Relaxed surfaces of Ag2AuF (R3m)

Miller indices refer to the conventional cell with roughly a = 3.0 Å, c = 24.5 Å. A slab's termination, or an adsorbate's site, needn't be the most stable one. Unless it was free, the lattice is the bulk crystal's, which may come from another functional.

A (01-12) slab (6 Ag, 3 Au and 3 F atoms), relaxed in RPBE with the first 4 atoms held:
12
Lattice="3.0686 0 0 0 8.4593 0 0 0 20.9488" pbc="T T F"
Au 1.534 1.342 9.799
Ag 0 7.355 10.181
F 1.534 5.406 10.669
Ag 0 3.424 11.15
Au 0 1.663 7.418
Ag 1.534 7.718 7.532
F 0 5.828 7.692
Ag 1.534 3.956 8.278
Au 0 0.803 12.415
Ag 1.534 6.858 12.985
Ag 1.534 3.018 13.571
F 0 5.002 13.647

A (01-12) slab (6 Ag, 3 Au and 3 F atoms), relaxed in RPBE with the first 6 atoms held:
12
Lattice="3.0686 0 0 0 8.4593 0 0 0 20.9488" pbc="T T F"
Au 0 1.663 6.168
Ag 1.534 7.718 6.282
F 0 5.828 6.442
Ag 1.534 3.956 7.028
Au 1.534 1.342 8.549
Ag 0 7.355 8.931
F 1.534 5.48 9.282
Ag 0 3.562 9.606
Au 0 0.98 11.095
Ag 1.534 7.064 11.721
Ag 1.534 3.252 12.092
F 0 5.2 12.293

A (01-12) slab with N added as an adsorbate (12 Ag, 6 Au, 6 F and 1 N atoms), relaxed in RPBE with the first 12 atoms held:
25
Lattice="6.1372 0 0 0 8.4593 0 0 0 20.9488" pbc="T T F"
Au 0 1.663 6.168
Au 3.069 1.663 6.168
Ag 1.534 7.718 6.282
Ag 4.603 7.718 6.282
F 0 5.828 6.442
F 3.069 5.828 6.442
Ag 1.534 3.956 7.028
Ag 4.603 3.956 7.028
Au 1.534 1.342 8.549
Au 4.603 1.342 8.549
Ag 0 7.355 8.931
Ag 3.069 7.355 8.931
F 1.534 5.557 9.437
F 4.603 5.505 9.51
Ag 0.027 3.589 9.584
Ag 3.042 3.589 9.584
Au 3.208 1.005 11.043
Au 5.998 1.005 11.043
Ag 4.603 6.988 11.73
Ag 4.603 3.361 12.1
Ag 1.534 7.173 12.231
N 1.534 0.944 12.262
Ag 1.534 3.211 12.322
F 0.063 5.193 12.485
F 3.006 5.193 12.485

A (01-12) slab (12 Ag, 6 Au and 6 F atoms), relaxed in RPBE with the first 12 atoms held:
24
Lattice="6.1372 0 0 0 8.4593 0 0 0 20.9488" pbc="T T F"
Au 0 1.663 6.168
Au 3.069 1.663 6.168
Ag 1.534 7.718 6.282
Ag 4.603 7.718 6.282
F 0 5.828 6.442
F 3.069 5.828 6.442
Ag 1.534 3.956 7.028
Ag 4.603 3.956 7.028
Au 1.534 1.342 8.549
Au 4.603 1.342 8.549
Ag 0 7.355 8.931
Ag 3.069 7.355 8.931
F 1.534 5.486 9.284
F 4.603 5.479 9.299
Ag 0 3.558 9.621
Ag 3.069 3.558 9.621
Au 3.071 0.977 11.113
Au 6.135 0.977 11.113
Ag 1.534 7.068 11.721
Ag 4.603 7.055 11.703
Ag 1.534 3.239 12.112
Ag 4.603 3.241 12.117
F 0.002 5.201 12.302
F 3.066 5.201 12.302

A (0001) slab (8 Ag, 4 Au and 4 F atoms), relaxed in RPBE with the first 9 atoms held:
16
Lattice="3.0686 0 0 0 5.315 0 0 0 30.9433" pbc="T T F"
F 0 5.132 6.355
Ag 1.534 0.97 7.705
Ag 0 3.416 7.765
Au 0 1.772 10.065
Au 1.534 4.429 10.065
Ag 1.534 0.886 12.384
Ag 0 3.543 12.384
F 0 1.772 14.222
F 1.534 4.429 14.222
Ag 1.534 2.668 16.041
Ag 0 5.301 16.01
Au 1.534 0.866 18.314
Au 0 3.567 18.348
Ag 1.534 2.711 20.65
Ag 0 5.191 20.719
F 1.534 1.019 22.1

A (0001) slab with H added as an adsorbate (16 Ag, 8 Au, 8 F and 1 H atoms), relaxed in RPBE with the first 18 atoms held:
33
Lattice="3.0686 5.315 0 -3.0686 5.315 0 0 0 30.9433" pbc="T T F"
F 0 5.132 6.355
F 0 10.447 6.355
Ag -1.534 6.285 7.705
Ag 1.534 6.285 7.705
Ag 0 3.416 7.765
Ag 0 8.731 7.765
Au 0 1.772 10.065
Au -1.534 4.429 10.065
Au 1.534 4.429 10.065
Au 0 7.087 10.065
Ag 0 3.543 12.384
Ag -1.534 6.201 12.384
Ag 1.534 6.201 12.384
Ag 0 8.858 12.384
F 0 1.772 14.222
F -1.534 4.429 14.222
F 1.534 4.429 14.222
F 0 7.087 14.222
Ag 1.488 2.683 16.002
Ag -3.056 5.301 16.029
Ag 1.499 7.941 16.019
Ag 0.014 5.33 16.057
Au -0.152 3.574 18.337
Au -1.502 6.25 18.311
Au -0.042 8.798 18.306
Au 1.609 6.148 18.448
Ag 1.242 2.796 20.553
Ag -2.786 5.192 20.636
Ag 1.469 7.821 20.876
H -1.693 4.096 21.923
Ag -0.201 4.894 22.057
F -0.569 7.282 22.121
F 1.794 5.746 22.215

A (0001) slab with H added as an adsorbate (16 Ag, 8 Au, 8 F and 1 H atoms), relaxed in RPBE with the first 18 atoms held:
33
Lattice="3.0686 5.315 0 -3.0686 5.315 0 0 0 30.9433" pbc="T T F"
F -1.534 6.334 6.348
F 1.534 6.334 6.348
Ag 0 5.186 7.727
Ag 0 10.501 7.727
Ag -1.534 2.723 7.784
Ag 1.534 2.723 7.784
Au 0 3.543 10.106
Au -1.534 6.201 10.106
Au 1.534 6.201 10.106
Au 0 8.858 10.106
Ag 0 0 12.418
Ag -1.534 2.657 12.418
Ag 1.534 2.657 12.418
Ag 0 5.315 12.418
F 0 1.772 14.222
F -1.534 4.429 14.222
F 1.534 4.429 14.222
F 0 7.087 14.222
Ag 0 5.283 16.068
Ag -1.544 7.951 16.053
Ag 1.544 7.951 16.053
Ag 0 10.575 16.091
Au 0 3.51 18.391
Au -1.534 6.198 18.375
Au 1.534 6.198 18.375
Au 0 8.729 18.406
Ag 0 10.407 20.587
Ag 0 5.253 20.725
Ag -1.413 2.705 20.892
Ag 1.413 2.705 20.892
H 0 3.722 21.687
F 0 7.064 22.116
F 0 1.1 22.242

A (0001) slab with H added as an adsorbate (16 Ag, 8 Au, 8 F and 1 H atoms), relaxed in RPBE with the first 18 atoms held:
33
Lattice="3.0686 5.315 0 -3.0686 5.315 0 0 0 30.9433" pbc="T T F"
F 0 5.132 6.355
F 0 10.447 6.355
Ag -1.534 6.285 7.705
Ag 1.534 6.285 7.705
Ag 0 3.416 7.765
Ag 0 8.731 7.765
Au 0 1.772 10.065
Au -1.534 4.429 10.065
Au 1.534 4.429 10.065
Au 0 7.087 10.065
Ag 0 3.543 12.384
Ag -1.534 6.201 12.384
Ag 1.534 6.201 12.384
Ag 0 8.858 12.384
F 0 1.772 14.222
F -1.534 4.429 14.222
F 1.534 4.429 14.222
F 0 7.087 14.222
Ag -1.537 2.668 16.029
Ag -3.061 5.314 16.03
Ag -0.007 5.316 16.029
Ag -1.522 7.981 16.027
Au 0.011 3.532 18.33
Au -1.542 6.223 18.333
Au 1.536 6.205 18.313
Au 0.008 8.868 18.347
Ag -0.026 5.305 20.614
Ag -1.489 8.001 20.667
Ag 1.491 8.017 20.65
Ag 0.016 10.578 20.655
F 2.189 6.587 22.42
H 0.236 1.934 22.92
F 1.098 2.446 23.054

A (0001) slab (16 Ag, 8 Au and 8 F atoms), relaxed in RPBE with the first 18 atoms held:
32
Lattice="3.0686 5.315 0 -3.0686 5.315 0 0 0 30.9433" pbc="T T F"
F 0 5.132 6.355
F 0 10.447 6.355
Ag -1.534 6.285 7.705
Ag 1.534 6.285 7.705
Ag 0 3.416 7.765
Ag 0 8.731 7.765
Au 0 1.772 10.065
Au -1.534 4.429 10.065
Au 1.534 4.429 10.065
Au 0 7.087 10.065
Ag 0 3.543 12.384
Ag -1.534 6.201 12.384
Ag 1.534 6.201 12.384
Ag 0 8.858 12.384
F 0 1.772 14.222
F -1.534 4.429 14.222
F 1.534 4.429 14.222
F 0 7.087 14.222
Ag -3.061 5.305 16.024
Ag -0.003 5.3 16.005
Ag 1.528 7.964 16.002
Ag 1.47 2.68 16.058
Au -1.477 6.208 18.3
Au 1.537 6.183 18.318
Au -0.003 8.806 18.287
Au -0.152 3.607 18.401
Ag -2.877 5.215 20.519
Ag 1.313 2.779 20.551
Ag -1.53 2.661 20.841
Ag -0.03 5.279 20.884
F 1.935 5.884 22.11
F -0.396 7.335 22.061

A (0001) slab with CO added as an adsorbate (16 Ag, 8 Au, 1 C, 8 F and 1 O atoms), relaxed in RPBE with the first 18 atoms held:
34
Lattice="3.0686 5.315 0 -3.0686 5.315 0 0 0 30.9433" pbc="T T F"
F 0 5.132 6.355
F 0 10.447 6.355
Ag -1.534 6.285 7.705
Ag 1.534 6.285 7.705
Ag 0 3.416 7.765
Ag 0 8.731 7.765
Au 0 1.772 10.065
Au -1.534 4.429 10.065
Au 1.534 4.429 10.065
Au 0 7.087 10.065
Ag 0 3.543 12.384
Ag -1.534 6.201 12.384
Ag 1.534 6.201 12.384
Ag 0 8.858 12.384
F 0 1.772 14.222
F -1.534 4.429 14.222
F 1.534 4.429 14.222
F 0 7.087 14.222
Ag 0 0.008 16.015
Ag -1.534 2.702 16.044
Ag 1.534 2.698 16.04
Ag 0 5.323 16.015
Au -1.534 6.242 18.297
Au 1.534 6.241 18.296
Au 0.005 3.575 18.378
Au -0.005 8.89 18.378
Ag -0.003 5.248 20.629
Ag 0.003 10.563 20.629
Ag -1.534 2.784 20.714
Ag 1.534 2.792 20.737
F -0.006 1.622 22.078
F 0.006 6.937 22.078
C 1.534 4.212 24.092
O 1.534 4.191 25.231

A (0001) slab with CO added as an adsorbate (16 Ag, 8 Au, 1 C, 8 F and 1 O atoms), relaxed in RPBE with the first 18 atoms held:
34
Lattice="3.0686 5.315 0 -3.0686 5.315 0 0 0 30.9433" pbc="T T F"
F -1.534 6.334 6.348
F 1.534 6.334 6.348
Ag 0 5.186 7.727
Ag 0 10.501 7.727
Ag -1.534 2.723 7.784
Ag 1.534 2.723 7.784
Au 0 3.543 10.106
Au -1.534 6.201 10.106
Au 1.534 6.201 10.106
Au 0 8.858 10.106
Ag 0 0 12.418
Ag -1.534 2.657 12.418
Ag 1.534 2.657 12.418
Ag 0 5.315 12.418
F 0 1.772 14.222
F -1.534 4.429 14.222
F 1.534 4.429 14.222
F 0 7.087 14.222
Ag -1.537 7.96 16.044
Ag -0.006 5.299 16.072
Ag 1.532 7.962 16.072
Ag 0.001 10.614 16.072
Au 0.017 3.512 18.389
Au -1.538 6.208 18.388
Au 1.531 6.182 18.37
Au -0.024 8.827 18.389
Ag 0.023 5.316 20.675
Ag 3.04 5.315 20.674
Ag 1.531 7.92 20.677
Ag -1.538 7.956 20.776
F -1.537 4.407 22.172
F 1.532 6.177 22.284
C -1.534 7.965 23.007
O -1.53 7.968 24.141

A (0001) slab (16 Ag, 8 Au and 8 F atoms), relaxed in RPBE with the first 18 atoms held:
32
Lattice="3.0686 5.315 0 -3.0686 5.315 0 0 0 30.9433" pbc="T T F"
F 0 5.132 6.355
F 0 10.447 6.355
Ag -1.534 6.285 7.705
Ag 1.534 6.285 7.705
Ag 0 3.416 7.765
Ag 0 8.731 7.765
Au 0 1.772 10.065
Au -1.534 4.429 10.065
Au 1.534 4.429 10.065
Au 0 7.087 10.065
Ag 0 3.543 12.384
Ag -1.534 6.201 12.384
Ag 1.534 6.201 12.384
Ag 0 8.858 12.384
F 0 1.772 14.222
F -1.534 4.429 14.222
F 1.534 4.429 14.222
F 0 7.087 14.222
Ag -0.001 0.008 16.016
Ag -1.534 2.7 16.044
Ag 1.534 2.701 16.041
Ag 0.001 5.323 16.016
Au -1.534 6.24 18.296
Au 1.534 6.239 18.296
Au 0.002 3.572 18.381
Au -0.002 8.887 18.381
Ag 0.002 5.241 20.635
Ag -0.002 10.556 20.635
Ag -1.534 2.784 20.729
Ag 1.534 2.782 20.732
F 0 1.618 22.066
F 0 6.933 22.066

A (0001) slab (16 Ag, 8 Au and 8 F atoms), relaxed in RPBE with the first 18 atoms held:
32
Lattice="3.0686 5.315 0 -3.0686 5.315 0 0 0 30.9433" pbc="T T F"
F -1.534 6.334 6.348
F 1.534 6.334 6.348
Ag 0 5.186 7.727
Ag 0 10.501 7.727
Ag -1.534 2.723 7.784
Ag 1.534 2.723 7.784
Au 0 3.543 10.106
Au -1.534 6.201 10.106
Au 1.534 6.201 10.106
Au 0 8.858 10.106
Ag 0 0 12.418
Ag -1.534 2.657 12.418
Ag 1.534 2.657 12.418
Ag 0 5.315 12.418
F 0 1.772 14.222
F -1.534 4.429 14.222
F 1.534 4.429 14.222
F 0 7.087 14.222
Ag -1.537 7.961 16.049
Ag -0.001 5.302 16.064
Ag 1.532 7.958 16.067
Ag -0.004 10.617 16.065
Au -0.006 3.527 18.368
Au -1.538 6.181 18.367
Au 1.531 6.18 18.386
Au -0.002 8.842 18.368
Ag 0.02 5.313 20.701
Ag 3.041 5.312 20.7
Ag 1.531 7.923 20.699
Ag -1.538 7.954 20.659
F -1.538 4.406 22.152
F 1.531 6.18 22.253

A (01-12) slab (8 Ag, 4 Au and 4 F atoms), relaxed in RPBE with the first 8 atoms held:
16
Lattice="3.0686 0 0 0 8.4593 0 0 0 23.5474" pbc="T T F"
Au 1.534 1.342 9.799
Ag 0 7.355 10.181
F 1.534 5.406 10.669
Ag 0 3.424 11.15
Au 0 0.786 12.397
Ag 1.534 6.799 12.779
F 0 4.85 13.268
Ag 1.534 2.867 13.749
Au 0 1.621 7.413
Ag 1.534 7.677 7.569
F 0 5.78 7.689
Ag 1.534 3.915 8.302
Au 1.534 0.23 14.963
Ag 0 6.285 15.566
Ag 0 2.412 16.171
F 1.534 4.41 16.215

A (01-12) slab (8 Ag, 4 Au and 4 F atoms), relaxed in RPBE with the first 8 atoms held:
16
Lattice="3.0686 0 0 0 8.4593 0 0 0 23.5474" pbc="T T F"
Au 0 1.621 6.163
Ag 1.534 7.677 6.319
F 0 5.78 6.439
Ag 1.534 3.915 7.052
Au 1.534 1.342 8.549
Ag 0 7.355 8.931
F 1.534 5.406 9.419
Ag 0 3.424 9.9
Au 0 0.745 11.128
Ag 1.534 6.739 11.679
F 0 4.798 12.06
Ag 1.534 2.882 12.437
Au 1.534 0.298 13.733
Ag 0 6.361 14.398
Ag 0 2.519 14.885
F 1.534 4.497 15.028

A (01-12) slab (8 Ag, 4 Au and 4 F atoms), relaxed in RPBE with the first 8 atoms held:
16
Lattice="3.0686 0 0 0 8.4593 0 0 0 23.5474" pbc="T T F"
Ag 0 2.412 6.127
F 1.534 4.41 6.083
Ag 0 6.285 6.731
Au 1.534 0.23 7.334
Ag 1.534 2.867 8.549
F 0 4.85 9.03
Ag 1.534 6.799 9.518
Au 0 0.786 9.9
Ag 0 3.572 11.276
F 1.534 5.459 11.747
Au 1.534 1.379 12.258
Ag 0 7.338 12.257
Ag 1.534 3.137 14.536
Au 0 0.697 14.603
Ag 1.534 6.805 14.896
F 0 4.946 15.099

A (01-12) slab with H added as an adsorbate (16 Ag, 8 Au, 8 F and 1 H atoms), relaxed in RPBE with the first 16 atoms held:
33
Lattice="6.1372 0 0 0 8.4593 0 0 0 23.5474" pbc="T T F"
Au 0 1.621 6.163
Au 3.069 1.621 6.163
Ag 1.534 7.677 6.319
Ag 4.603 7.677 6.319
F 0 5.78 6.439
F 3.069 5.78 6.439
Ag 1.534 3.915 7.052
Ag 4.603 3.915 7.052
Au 1.534 1.342 8.549
Au 4.603 1.342 8.549
Ag 0 7.355 8.931
Ag 3.069 7.355 8.931
F 1.534 5.406 9.419
F 4.603 5.406 9.419
Ag 0 3.424 9.9
Ag 3.069 3.424 9.9
Au 0.009 0.799 11.083
Au 3.057 0.798 11.083
Ag 1.534 6.76 11.531
Ag 4.603 6.8 11.667
F 0.03 4.934 12.243
F 3.037 4.935 12.249
Ag 1.534 2.94 12.477
Ag 4.602 3.073 12.51
Au 1.532 0.318 13.54
Au 4.602 0.465 13.558
Ag 0.066 6.605 14.692
Ag 3.002 6.603 14.681
Ag 3.165 2.359 15.007
Ag 6.038 2.36 15.007
H 1.534 7.677 15.016
F 4.603 5.191 15.188
F 1.533 3.49 15.966

A (01-12) slab with H added as an adsorbate (16 Ag, 8 Au, 8 F and 1 H atoms), relaxed in RPBE with the first 16 atoms held:
33
Lattice="6.1372 0 0 0 8.4593 0 0 0 23.5474" pbc="T T F"
Ag 0 2.412 6.127
Ag 3.069 2.412 6.127
F 1.534 4.41 6.083
F 4.603 4.41 6.083
Ag 0 6.285 6.731
Ag 3.069 6.285 6.731
Au 1.534 0.23 7.334
Au 4.603 0.23 7.334
Ag 1.534 2.867 8.549
Ag 4.603 2.867 8.549
F 0 4.85 9.03
F 3.069 4.85 9.03
Ag 1.534 6.799 9.518
Ag 4.603 6.799 9.518
Au 0 0.786 9.9
Au 3.069 0.786 9.9
Ag 3.087 3.5 11.266
Ag 6.123 3.518 11.254
F 1.529 5.38 11.82
F 4.593 5.364 11.816
Au 1.518 1.322 12.239
Ag 3.059 7.28 12.207
Ag 6.135 7.269 12.156
Au 4.637 1.302 12.318
Ag 1.48 3.09 14.466
Au 3.041 0.621 14.577
Au 6.117 0.561 14.622
Ag 4.545 3.035 14.6
Ag 4.54 6.673 14.748
F 5.997 4.818 15.143
F 2.893 4.945 15.197
Ag 1.504 6.73 15.369
H 0.572 8.175 15.996

A (01-12) slab with H added as an adsorbate (16 Ag, 8 Au, 8 F and 1 H atoms), relaxed in RPBE with the first 16 atoms held:
33
Lattice="6.1372 0 0 0 8.4593 0 0 0 23.5474" pbc="T T F"
Au 0 1.621 6.163
Au 3.069 1.621 6.163
Ag 1.534 7.677 6.319
Ag 4.603 7.677 6.319
F 0 5.78 6.439
F 3.069 5.78 6.439
Ag 1.534 3.915 7.052
Ag 4.603 3.915 7.052
Au 1.534 1.342 8.549
Au 4.603 1.342 8.549
Ag 0 7.355 8.931
Ag 3.069 7.355 8.931
F 1.534 5.406 9.419
F 4.603 5.406 9.419
Ag 0 3.424 9.9
Ag 3.069 3.424 9.9
Au 3.069 0.744 11.133
Au 0 0.764 11.099
Ag 1.553 6.77 11.655
Ag 4.584 6.77 11.655
F 3.069 4.775 12.097
F 0 4.924 12.157
Ag 1.51 2.884 12.406
Ag 4.628 2.884 12.406
Au 1.622 0.322 13.776
Au 4.515 0.322 13.776
Ag 3.069 6.33 14.359
Ag 0 6.342 14.506
H 0 8.248 14.535
Ag 0 2.585 14.859
Ag 3.069 2.598 14.872
F 1.523 4.532 15.119
F 4.614 4.532 15.119

A (01-12) slab with H added as an adsorbate (16 Ag, 8 Au, 8 F and 1 H atoms), relaxed in RPBE with the first 16 atoms held:
33
Lattice="6.1372 0 0 0 8.4593 0 0 0 23.5474" pbc="T T F"
Ag 0 2.412 6.127
Ag 3.069 2.412 6.127
F 1.534 4.41 6.083
F 4.603 4.41 6.083
Ag 0 6.285 6.731
Ag 3.069 6.285 6.731
Au 1.534 0.23 7.334
Au 4.603 0.23 7.334
Ag 1.534 2.867 8.549
Ag 4.603 2.867 8.549
F 0 4.85 9.03
F 3.069 4.85 9.03
Ag 1.534 6.799 9.518
Ag 4.603 6.799 9.518
Au 0 0.786 9.9
Au 3.069 0.786 9.9
Ag 0.001 3.441 11.166
Ag 3.069 3.44 11.174
F 1.523 5.379 12.005
F 4.609 5.379 12.003
Ag 0 7.323 12.14
Ag 3.068 7.316 12.138
Au 1.534 1.276 12.338
Au 4.605 1.276 12.338
Ag 1.561 3.761 13.85
Ag 4.579 3.762 13.849
Ag 1.574 7.669 14.687
Ag 4.565 7.667 14.687
Au 0 1.56 14.764
Au 3.071 1.568 14.764
F 1.149 5.497 15.593
F 4.986 5.497 15.59
H 0.001 5.476 15.653

A (01-12) slab (16 Ag, 8 Au and 8 F atoms), relaxed in RPBE with the first 16 atoms held:
32
Lattice="6.1372 0 0 0 8.4593 0 0 0 23.5474" pbc="T T F"
Au 0 1.621 6.163
Au 3.069 1.621 6.163
Ag 1.534 7.677 6.319
Ag 4.603 7.677 6.319
F 0 5.78 6.439
F 3.069 5.78 6.439
Ag 1.534 3.915 7.052
Ag 4.603 3.915 7.052
Au 1.534 1.342 8.549
Au 4.603 1.342 8.549
Ag 0 7.355 8.931
Ag 3.069 7.355 8.931
F 1.534 5.406 9.419
F 4.603 5.406 9.419
Ag 0 3.424 9.9
Ag 3.069 3.424 9.9
Au 0.005 0.789 11.021
Au 3.062 0.788 11.021
Ag 4.604 6.725 11.646
Ag 1.537 6.575 11.673
F 3.104 4.691 12.17
F 6.104 4.694 12.169
Ag 1.534 2.893 12.473
Au 1.534 0.322 13.393
Au 4.601 0.528 13.363
Ag 4.605 3.306 13.719
Ag 0.064 6.75 14.477
Ag 3.002 6.747 14.474
F 4.603 5.28 15.11
Ag 3.156 1.517 15.503
Ag 6.047 1.511 15.504
F 1.533 1.957 16.89

A (01-12) slab with CO added as an adsorbate (16 Ag, 8 Au, 1 C, 8 F and 1 O atoms), relaxed in RPBE with the first 16 atoms held:
34
Lattice="6.1372 0 0 0 8.4593 0 0 0 23.5474" pbc="T T F"
Au 0 1.621 6.163
Au 3.069 1.621 6.163
Ag 1.534 7.677 6.319
Ag 4.603 7.677 6.319
F 0 5.78 6.439
F 3.069 5.78 6.439
Ag 1.534 3.915 7.052
Ag 4.603 3.915 7.052
Au 1.534 1.342 8.549
Au 4.603 1.342 8.549
Ag 0 7.355 8.931
Ag 3.069 7.355 8.931
F 1.534 5.406 9.419
F 4.603 5.406 9.419
Ag 0 3.424 9.9
Ag 3.069 3.424 9.9
Au 0.003 0.771 11.11
Au 3.071 0.774 11.104
Ag 1.555 6.731 11.613
Ag 4.587 6.731 11.612
F 3.071 4.74 12.014
F 0.001 4.828 12.036
Ag 1.481 2.909 12.52
Ag 4.66 2.907 12.518
Au 1.584 0.288 13.63
Au 4.564 0.288 13.629
Ag 0.004 6.386 14.328
Ag 3.073 6.368 14.329
Ag 3.073 2.597 14.875
F 1.582 4.6 14.981
F 4.561 4.601 14.987
Ag 0.003 2.142 15.126
C 0.007 3.172 17.047
O 0.008 3.846 17.967

A (01-12) slab (16 Ag, 8 Au and 8 F atoms), relaxed in RPBE with the first 16 atoms held:
32
Lattice="6.1372 0 0 0 8.4593 0 0 0 23.5474" pbc="T T F"
Au 0 1.621 6.163
Au 3.069 1.621 6.163
Ag 1.534 7.677 6.319
Ag 4.603 7.677 6.319
F 0 5.78 6.439
F 3.069 5.78 6.439
Ag 1.534 3.915 7.052
Ag 4.603 3.915 7.052
Au 1.534 1.342 8.549
Au 4.603 1.342 8.549
Ag 0 7.355 8.931
Ag 3.069 7.355 8.931
F 1.534 5.406 9.419
F 4.603 5.406 9.419
Ag 0 3.424 9.9
Ag 3.069 3.424 9.9
Au 0 0.756 11.119
Au 3.069 0.759 11.115
Ag 1.535 6.75 11.655
Ag 4.603 6.75 11.655
F 0 4.815 12.062
F 3.069 4.813 12.064
Ag 1.533 2.9 12.427
Ag 4.604 2.9 12.427
Au 1.538 0.315 13.693
Au 4.6 0.315 13.693
Ag 0 6.374 14.378
Ag 3.069 6.371 14.382
Ag 0 2.535 14.871
Ag 3.069 2.551 14.872
F 1.533 4.517 15.036
F 4.603 4.516 15.037

A (01-12) slab with CO added as an adsorbate (16 Ag, 8 Au, 1 C, 8 F and 1 O atoms), relaxed in RPBE with the first 16 atoms held:
34
Lattice="6.1372 0 0 0 8.4593 0 0 0 23.5474" pbc="T T F"
Ag 0 2.412 6.127
Ag 3.069 2.412 6.127
F 1.534 4.41 6.083
F 4.603 4.41 6.083
Ag 0 6.285 6.731
Ag 3.069 6.285 6.731
Au 1.534 0.23 7.334
Au 4.603 0.23 7.334
Ag 1.534 2.867 8.549
Ag 4.603 2.867 8.549
F 0 4.85 9.03
F 3.069 4.85 9.03
Ag 1.534 6.799 9.518
Ag 4.603 6.799 9.518
Au 0 0.786 9.9
Au 3.069 0.786 9.9
Ag 3.079 3.451 11.232
Ag 6.126 3.451 11.232
F 1.534 5.432 11.753
F 4.603 5.396 11.761
Ag 3.087 7.319 12.118
Ag 6.119 7.319 12.118
Au 1.534 1.28 12.354
Au 4.603 1.29 12.443
Ag 1.534 3.798 13.871
Ag 4.603 3.784 14.032
Ag 1.534 7.432 14.598
Ag 4.603 7.439 14.721
F 3.07 5.564 14.75
F 6.136 5.564 14.75
Au 3.143 1.428 14.877
Au 6.063 1.428 14.877
C 1.534 1.648 16.274
O 1.534 1.834 17.432

A (01-12) slab with CO added as an adsorbate (16 Ag, 8 Au, 1 C, 8 F and 1 O atoms), relaxed in RPBE with the first 16 atoms held:
34
Lattice="6.1372 0 0 0 8.4593 0 0 0 23.5474" pbc="T T F"
Ag 0 2.412 6.127
Ag 3.069 2.412 6.127
F 1.534 4.41 6.083
F 4.603 4.41 6.083
Ag 0 6.285 6.731
Ag 3.069 6.285 6.731
Au 1.534 0.23 7.334
Au 4.603 0.23 7.334
Ag 1.534 2.867 8.549
Ag 4.603 2.867 8.549
F 0 4.85 9.03
F 3.069 4.85 9.03
Ag 1.534 6.799 9.518
Ag 4.603 6.799 9.518
Au 0 0.786 9.9
Au 3.069 0.786 9.9
Ag 3.069 3.431 11.223
Ag 0 3.482 11.205
F 1.542 5.382 11.807
F 4.595 5.382 11.807
Ag 0 7.272 12.118
Ag 3.069 7.328 12.105
Au 1.473 1.277 12.358
Au 4.664 1.277 12.358
Ag 1.555 3.714 13.972
Ag 4.582 3.714 13.972
Au 3.069 1.281 14.667
Ag 1.537 7.337 14.661
Ag 4.6 7.337 14.661
Au 0 1.353 14.824
F 0 5.469 14.823
F 3.069 5.466 14.832
C 0 1.663 16.816
O 0 1.843 17.95

A (01-12) slab (16 Ag, 8 Au and 8 F atoms), relaxed in RPBE with the first 16 atoms held:
32
Lattice="6.1372 0 0 0 8.4593 0 0 0 23.5474" pbc="T T F"
Ag 0 2.412 6.127
Ag 3.069 2.412 6.127
F 1.534 4.41 6.083
F 4.603 4.41 6.083
Ag 0 6.285 6.731
Ag 3.069 6.285 6.731
Au 1.534 0.23 7.334
Au 4.603 0.23 7.334
Ag 1.534 2.867 8.549
Ag 4.603 2.867 8.549
F 0 4.85 9.03
F 3.069 4.85 9.03
Ag 1.534 6.799 9.518
Ag 4.603 6.799 9.518
Au 0 0.786 9.9
Au 3.069 0.786 9.9
Ag 0 3.575 11.279
Ag 3.069 3.575 11.279
F 1.534 5.452 11.766
F 4.603 5.45 11.763
Ag 0 7.342 12.246
Ag 3.068 7.342 12.246
Au 1.534 1.379 12.256
Au 4.603 1.377 12.257
Ag 1.534 3.182 14.51
Ag 4.603 3.182 14.51
Au 0 0.742 14.602
Au 3.068 0.742 14.602
Ag 1.534 6.845 14.881
Ag 4.603 6.845 14.88
F 0 4.993 15.078
F 3.068 4.993 15.078

A (0001) slab (8 Ag, 4 Au and 4 F atoms), relaxed in r2SCAN with the first 9 atoms held:
16
Lattice="2.963 0 0 0 5.1321 0 0 0 30.6548" pbc="T T F"
F 0 4.957 6.317
Ag 1.482 0.92 7.666
Ag 0 3.304 7.723
Au 0 1.711 10
Au 1.482 4.277 10
Ag 1.482 0.855 12.3
Ag 0 3.421 12.3
F 0 1.711 14.077
F 1.482 4.277 14.077
Ag 1.482 2.576 15.843
Ag 0 5.127 15.823
Au 1.482 0.848 18.107
Au 0 3.44 18.133
Ag 1.482 2.615 20.415
Ag 0 5.025 20.468
F 1.482 0.977 21.848

A (0001) slab with H2O added as an adsorbate (32 Ag, 16 Au, 16 F, 2 H and 1 O atoms), relaxed in r2SCAN with the first 36 atoms held:
67
Lattice="5.926 5.1321 0 -5.926 5.1321 0 0 0 30.6548" pbc="T T F"
F -2.963 4.957 6.317
F 0 4.957 6.317
F 2.963 4.957 6.317
F 0 10.089 6.317
Ag -2.963 3.304 7.723
Ag 0 3.304 7.723
Ag 2.963 3.304 7.723
Ag -4.445 6.052 7.666
Ag -1.482 6.052 7.666
Ag 1.482 6.052 7.666
Ag 4.445 6.052 7.666
Ag 0 8.436 7.723
Au 0 1.711 10
Au -4.445 4.277 10
Au -1.482 4.277 10
Au 1.482 4.277 10
Au 4.445 4.277 10
Au -2.963 6.843 10
Au 0 6.843 10
Au 2.963 6.843 10
Ag -2.963 3.421 12.3
Ag 0 3.421 12.3
Ag 2.963 3.421 12.3
Ag -4.445 5.987 12.3
Ag -1.482 5.987 12.3
Ag 1.482 5.987 12.3
Ag 4.445 5.987 12.3
Ag 0 8.553 12.3
F 0 1.711 14.077
F -4.445 4.277 14.077
F -1.482 4.277 14.077
F 1.482 4.277 14.077
F 4.445 4.277 14.077
F -2.963 6.843 14.077
F 0 6.843 14.077
F 2.963 6.843 14.077
Ag -1.483 2.557 15.845
Ag 1.474 2.567 15.831
Ag -2.97 5.129 15.835
Ag -0.003 5.132 15.826
Ag 2.958 5.125 15.827
Ag 1.476 7.708 15.831
Ag -0.001 10.253 15.831
Ag -1.476 7.703 15.856
Au -2.967 3.41 18.127
Au -0.001 3.447 18.129
Au 2.926 3.43 18.121
Au 4.46 5.932 18.12
Au -4.473 6.002 18.131
Au -1.49 5.972 18.114
Au 1.475 6.014 18.119
Au 0.033 8.554 18.17
Ag -1.468 2.618 20.393
Ag -2.905 5.077 20.41
Ag -0.094 5.095 20.445
Ag 2.993 5.164 20.39
Ag -1.634 7.765 20.383
Ag 1.428 2.517 20.456
Ag 1.511 7.727 20.487
Ag -0.035 10.178 20.516
F 1.518 4.323 21.861
F -4.319 5.87 21.898
F -0.326 6.866 21.878
F 4.405 6.174 21.99
H 2.979 6.866 22.725
O 2.205 7.46 22.663
H 1.432 6.976 22.99
